Relaxed structures from a DFT study of CH3CHCHC adsorbed on Al-terminated θ-CuAl2(001)

They can include metastable forms and reference structures, such as a clean host or a free molecule. Learned potentials proposed many of the starting structures, and made any amorphous part.

A slab (Al64C4Cu24H5), relaxed in rev-vdW-DF2 with the first 48 atoms held:
97
Lattice="12.0884 0 0 0 12.0884 0 0 0 25" pbc="T T F"
Al 3.979 0.957 6
Al 10.023 0.957 6
Al 0.957 2.065 6
Al 7.001 2.065 6
Al 5.088 3.979 6
Al 11.132 3.979 6
Al 2.065 5.088 6
Al 8.11 5.088 6
Al 3.979 7.001 6
Al 10.023 7.001 6
Al 0.957 8.11 6
Al 7.001 8.11 6
Al 5.088 10.023 6
Al 11.132 10.023 6
Al 2.065 11.132 6
Al 8.11 11.132 6
Cu 0 0 7.218
Cu 6.044 0 7.218
Cu 3.022 3.022 7.218
Cu 9.066 3.022 7.218
Cu 0 6.044 7.218
Cu 6.044 6.044 7.218
Cu 3.022 9.066 7.218
Cu 9.066 9.066 7.218
Al 2.065 0.957 8.435
Al 8.11 0.957 8.435
Al 5.088 2.065 8.435
Al 11.132 2.065 8.435
Al 0.957 3.979 8.435
Al 7.001 3.979 8.435
Al 3.979 5.088 8.435
Al 10.023 5.088 8.435
Al 2.065 7.001 8.435
Al 8.11 7.001 8.435
Al 5.088 8.11 8.435
Al 11.132 8.11 8.435
Al 0.957 10.023 8.435
Al 7.001 10.023 8.435
Al 3.979 11.132 8.435
Al 10.023 11.132 8.435
Cu 0 0 9.653
Cu 6.044 0 9.653
Cu 3.022 3.022 9.653
Cu 9.066 3.022 9.653
Cu 0 6.044 9.653
Cu 6.044 6.044 9.653
Cu 3.022 9.066 9.653
Cu 9.066 9.066 9.653
Al 3.961 0.964 10.78
Al 10.017 0.952 10.779
Al 7 2.078 10.826
Al 5.112 3.974 10.816
Al 2.111 5.135 10.756
Al 8.135 5.087 10.808
Al 3.996 7.029 10.828
Al 10.023 6.972 10.798
Al 0.952 8.103 10.825
Al 6.996 8.114 10.847
Al 11.145 9.99 10.805
Al 2.066 11.15 10.784
Al 8.109 11.138 10.822
Al 0.955 2.038 10.862
Al 11.123 3.961 10.893
Al 5.078 10.039 10.875
Cu 3.042 3.026 12.098
Cu 9.09 3.04 12.143
Cu 0.003 6.005 12.127
Cu 6.071 6.057 12.131
Cu 9.06 9.035 12.129
Cu 0.011 12.049 12.091
Cu 5.986 0.007 12.159
Cu 3.022 9.147 12.162
Al 0.977 3.951 12.983
Al 8.119 0.915 13.101
Al 5.124 2.135 13.112
Al 7.007 3.979 13.134
Al 3.951 5.135 13.092
Al 8.302 6.806 13.059
Al 2.101 7.005 13.114
Al 5.114 8.146 13.135
Al 11.12 8.055 13.144
Al 0.87 9.947 13.098
Al 6.971 9.996 13.126
Al 10 11.121 13.09
Al 3.625 11.506 13.074
Al 10.91 1.801 13.226
Al 1.698 1.312 13.529
Al 10.186 4.956 13.498
C 0.287 2.531 14.365
C 0.08 3.643 15.197
C 10.885 4.323 15.398
H 10.086 3.59 15.616
H 0.94 4.094 15.732
H 11.63 6.247 16.104
C 10.9 5.474 16.4
H 9.917 5.963 16.466
H 11.173 5.135 17.415

A slab (Al64C4Cu24H5), relaxed in rev-vdW-DF2 with the first 48 atoms held:
97
Lattice="12.0884 0 0 0 12.0884 0 0 0 25" pbc="T T F"
Al 3.979 0.957 6
Al 10.023 0.957 6
Al 0.957 2.065 6
Al 7.001 2.065 6
Al 5.088 3.979 6
Al 11.132 3.979 6
Al 2.065 5.088 6
Al 8.11 5.088 6
Al 3.979 7.001 6
Al 10.023 7.001 6
Al 0.957 8.11 6
Al 7.001 8.11 6
Al 5.088 10.023 6
Al 11.132 10.023 6
Al 2.065 11.132 6
Al 8.11 11.132 6
Cu 0 0 7.218
Cu 6.044 0 7.218
Cu 3.022 3.022 7.218
Cu 9.066 3.022 7.218
Cu 0 6.044 7.218
Cu 6.044 6.044 7.218
Cu 3.022 9.066 7.218
Cu 9.066 9.066 7.218
Al 2.065 0.957 8.435
Al 8.11 0.957 8.435
Al 5.088 2.065 8.435
Al 11.132 2.065 8.435
Al 0.957 3.979 8.435
Al 7.001 3.979 8.435
Al 3.979 5.088 8.435
Al 10.023 5.088 8.435
Al 2.065 7.001 8.435
Al 8.11 7.001 8.435
Al 5.088 8.11 8.435
Al 11.132 8.11 8.435
Al 0.957 10.023 8.435
Al 7.001 10.023 8.435
Al 3.979 11.132 8.435
Al 10.023 11.132 8.435
Cu 0 0 9.653
Cu 6.044 0 9.653
Cu 3.022 3.022 9.653
Cu 9.066 3.022 9.653
Cu 0 6.044 9.653
Cu 6.044 6.044 9.653
Cu 3.022 9.066 9.653
Cu 9.066 9.066 9.653
Al 3.982 0.95 10.822
Al 0.937 2.067 10.783
Al 6.952 2.111 10.752
Al 5.059 3.998 10.829
Al 11.124 3.961 10.78
Al 8.114 5.112 10.817
Al 3.976 6.999 10.85
Al 10.009 6.998 10.825
Al 0.954 8.108 10.82
Al 7.001 8.135 10.806
Al 5.116 10.024 10.797
Al 11.14 10.014 10.775
Al 2.096 11.143 10.808
Al 10.044 0.953 10.868
Al 2.052 5.079 10.872
Al 8.12 11.125 10.903
Cu 0.039 0.013 12.091
Cu 6.078 0.004 12.123
Cu 9.058 3.043 12.096
Cu 6.033 6.073 12.134
Cu 3.054 9.061 12.13
Cu 9.045 9.09 12.145
Cu 2.941 3.023 12.161
Cu 12.082 5.987 12.155
Al 8.105 1.006 13.009
Al 2.138 0.871 13.097
Al 5.077 2.098 13.111
Al 0.592 3.636 13.072
Al 6.949 3.949 13.091
Al 3.941 5.115 13.136
Al 9.96 5.119 13.116
Al 2.091 6.973 13.126
Al 8.117 7.002 13.129
Al 11.177 8.123 13.09
Al 5.291 8.312 13.059
Al 0.961 10.001 13.093
Al 4.032 11.122 13.144
Al 10.255 10.946 13.195
Al 10.782 1.718 13.519
Al 7.128 10.204 13.52
C 9.565 0.32 14.369
C 8.434 0.148 15.177
C 7.749 10.933 15.383
H 9.562 9.705 15.589
H 8.007 1.013 15.719
H 6.812 11.091 15.945
H 8.079 8.904 16.141
C 8.6 9.874 16.101
H 8.829 10.177 17.137

A slab (Al64C4Cu24H5), relaxed in rev-vdW-DF2 with the first 48 atoms held:
97
Lattice="12.0884 0 0 0 12.0884 0 0 0 25" pbc="T T F"
Al 3.979 0.957 6
Al 10.023 0.957 6
Al 0.957 2.065 6
Al 7.001 2.065 6
Al 5.088 3.979 6
Al 11.132 3.979 6
Al 2.065 5.088 6
Al 8.11 5.088 6
Al 3.979 7.001 6
Al 10.023 7.001 6
Al 0.957 8.11 6
Al 7.001 8.11 6
Al 5.088 10.023 6
Al 11.132 10.023 6
Al 2.065 11.132 6
Al 8.11 11.132 6
Cu 0 0 7.218
Cu 6.044 0 7.218
Cu 3.022 3.022 7.218
Cu 9.066 3.022 7.218
Cu 0 6.044 7.218
Cu 6.044 6.044 7.218
Cu 3.022 9.066 7.218
Cu 9.066 9.066 7.218
Al 2.065 0.957 8.435
Al 8.11 0.957 8.435
Al 5.088 2.065 8.435
Al 11.132 2.065 8.435
Al 0.957 3.979 8.435
Al 7.001 3.979 8.435
Al 3.979 5.088 8.435
Al 10.023 5.088 8.435
Al 2.065 7.001 8.435
Al 8.11 7.001 8.435
Al 5.088 8.11 8.435
Al 11.132 8.11 8.435
Al 0.957 10.023 8.435
Al 7.001 10.023 8.435
Al 3.979 11.132 8.435
Al 10.023 11.132 8.435
Cu 0 0 9.653
Cu 6.044 0 9.653
Cu 3.022 3.022 9.653
Cu 9.066 3.022 9.653
Cu 0 6.044 9.653
Cu 6.044 6.044 9.653
Cu 3.022 9.066 9.653
Cu 9.066 9.066 9.653
Al 3.957 0.934 10.802
Al 0.955 2.084 10.782
Al 6.997 2.087 10.822
Al 5.091 3.984 10.808
Al 11.152 3.978 10.783
Al 8.11 5.084 10.828
Al 3.947 6.975 10.844
Al 10.001 6.978 10.802
Al 0.967 8.109 10.812
Al 6.992 8.117 10.828
Al 5.095 10.016 10.827
Al 11.155 10.016 10.821
Al 2.062 11.133 10.828
Al 8.135 11.156 10.803
Al 10.042 0.975 10.88
Al 2.054 5.076 10.873
Cu 6.036 0.014 12.116
Cu 3.019 3.011 12.079
Cu 12.082 6.04 12.082
Cu 3.029 9.054 12.147
Cu 9.079 9.056 12.117
Cu 12.083 0.055 12.159
Cu 9.121 3.017 12.158
Cu 6.021 6.051 12.154
Al 8.133 0.92 13.107
Al 2.086 0.975 13.129
Al 5.099 2.098 13.095
Al 11.46 2.394 13.075
Al 6.985 3.939 13.117
Al 10.04 5.108 13.128
Al 8.162 6.949 13.101
Al 11.16 8.118 13.098
Al 5.168 8.197 13.098
Al 0.914 10.008 13.114
Al 7.02 10.042 13.119
Al 3.932 11.188 13.103
Al 9.988 11.152 13.108
Al 4.031 5.013 13.175
Al 1.96 7.101 13.207
Al 1.279 4.296 13.502
C 2.553 5.613 14.396
C 2.842 5.797 15.822
H 2.603 7.888 15.967
H 3.084 4.889 16.399
C 2.849 6.962 16.507
C 3.168 7.1 17.96
H 4.039 7.759 18.122
H 3.392 6.125 18.416
H 2.331 7.553 18.517
